Relaxed structures from a DFT study of InMe3 adsorbed on fluorinated bixbyite In2O3(111), with 10.1 F per nm²

They can include metastable forms and reference structures, such as a clean host or a free molecule. Learned potentials proposed many of the starting structures, and made any amorphous part.

A slab (C3F18H9In49O63), relaxed in r2SCAN+rVV10 with the first 40 atoms held:
142
Lattice="14.3236 0 0 -7.1618 12.4046 0 0 0 30" pbc="T T F"
O -0.072 6.263 5
O 1.769 9.211 5
O -1.705 9.331 5
O 3.417 6.011 5.369
O -3.668 6.436 5.37
O 0.243 12.359 5.369
O 10.505 0.03 5.508
O 8.788 2.981 5.468
O 1.933 3.287 5.507
O 5.347 3.3 5.468
O 7.343 6.12 5.468
O 9.039 9.083 5.508
In -0.003 8.268 5.784
In 6.966 1.944 5.857
In 9.152 5.06 5.857
In 5.36 5.396 5.857
In -1.804 5.543 5.966
In 3.259 8.071 5.965
In -1.462 11.191 5.966
In 10.611 2.016 6.104
In 3.6 2.203 6.105
In 1.517 5.307 6.093
In 7.268 8.181 6.105
In -3.327 8.433 6.094
In 1.802 11.065 6.093
In 0.326 2.225 6.333
In -5.4 11.005 6.333
In 5.066 11.575 6.333
O 1.904 0.682 6.372
O 12.775 1.308 6.37
O 6.798 10.41 6.373
O 5.116 0.781 6.595
O 11.085 4.04 6.595
O 5.277 7.579 6.595
O -0.346 4.232 6.854
O 3.665 9.989 6.854
O -3.326 10.585 6.854
O 1.596 7.308 7.069
O -1.633 7.364 7.07
O 0.03 10.133 7.069
O 7.246 2.198 7.928
O 5.423 5.044 7.938
O 8.792 5.148 7.934
O 10.557 1.817 8.227
O 3.437 2.37 8.228
O 7.459 8.171 8.245
O 1.902 4.922 8.382
O -3.932 8.28 8.383
O 1.976 11.621 8.354
O 0.316 1.998 8.523
O -5.601 11.142 8.513
O 5.316 11.669 8.482
In 5.361 1.284 8.727
In 12.589 1.345 8.788
In 10.516 4.026 8.758
In 5.598 7.086 8.773
In 6.873 10.193 8.822
In 2.06 0.841 8.87
In 7.151 4.074 8.94
In 0.007 4.186 8.991
In -3.564 10.288 8.97
In 3.555 10.326 8.962
In 8.74 1.159 9.11
In 3.768 4.296 9.126
In 8.916 6.933 9.147
In 1.755 6.999 9.117
In -2.074 7.382 9.118
In 0.255 10.496 9.132
O 5.192 9.043 9.539
O -3.214 12.323 9.514
O -1.94 3.395 9.576
O -0.292 6.329 9.608
O -1.569 9.468 9.579
O 6.851 0.12 9.691
O 1.817 9.062 9.736
O 10.774 5.909 9.794
O 3.804 6.492 9.752
O 5.472 3.088 9.912
O 8.908 3.25 9.971
O 7.042 5.89 9.979
O 12.793 0.919 10.914
O 1.845 0.834 11.018
O 7.188 10.411 11.009
O 3.719 10.798 11.033
O -3.795 10.146 11.144
O 9.099 0.829 11.182
O 0.171 4.062 11.163
O 3.29 4.19 11.22
O 8.773 7.492 11.229
F 1.685 6.505 11.333
O -2.052 7.462 11.538
O 0.183 10.596 11.557
In -1.57 2.945 11.695
In -1.65 9.474 11.742
In 5.315 9.499 11.71
In -3.587 12.227 11.699
In -0.378 6.179 11.794
F 5.856 7.399 11.761
In 0.132 0.019 11.851
In 7.153 0.242 11.874
In 3.77 6.387 11.912
In 2.004 9.59 11.91
In 4.917 3.067 11.961
In 10.52 6.422 11.954
In 10.932 0.183 12.089
O 5.225 1.04 12.105
In 9.142 2.896 12.08
F 7.034 3.54 12.071
In 7.39 5.879 12.051
In 8.812 9.377 12.119
F -2.175 4.946 12.377
O 3.607 8.412 12.439
O 9.219 4.945 12.512
O 11.056 2.21 12.648
In 1.699 3.779 12.576
F 0.246 8.203 12.55
F 5.356 5.128 12.7
F 0.116 2.041 12.949
F -2.197 10.987 13.043
F -5.434 11.396 13.034
F 5.576 11.595 12.987
F 3.169 2.511 13.303
F -4.151 8.192 13.308
F 6.99 9.194 13.323
F 2.46 11.276 13.257
F 7.944 1.547 13.361
F 0.28 5.131 13.503
F 2.841 5.375 13.519
F 7.406 6.556 14.014
H 4.2 8.649 14.915
H 4.456 6.901 15.064
In 6.83 8.136 15.356
C 4.718 7.875 15.48
H -5.561 9.994 15.631
H -4.837 8.375 15.662
C 8.666 8.985 16.035
H 4.399 7.912 16.521
H 6.393 5.414 16.552
H 8.208 5.818 16.636
C 7.202 5.976 16.996
H 8.698 9.03 17.122
H 7.05 6.457 17.951

The free adsorbate (C3H9In), relaxed in r2SCAN+rVV10:
13
C3H9In
In -0.006 0.021 -0.025
C 1.607 1.457 -0.227
H 1.281 2.376 -0.712
H 2.42 1.021 -0.81
H 2.008 1.703 0.758
C -2.013 0.439 -0.734
H -2.086 1.413 -1.215
H -2.712 0.408 0.104
H -2.321 -0.329 -1.445
C 0.4 -1.88 0.937
H -0.333 -2.636 0.657
H 1.399 -2.241 0.689
H 0.356 -1.751 2.021
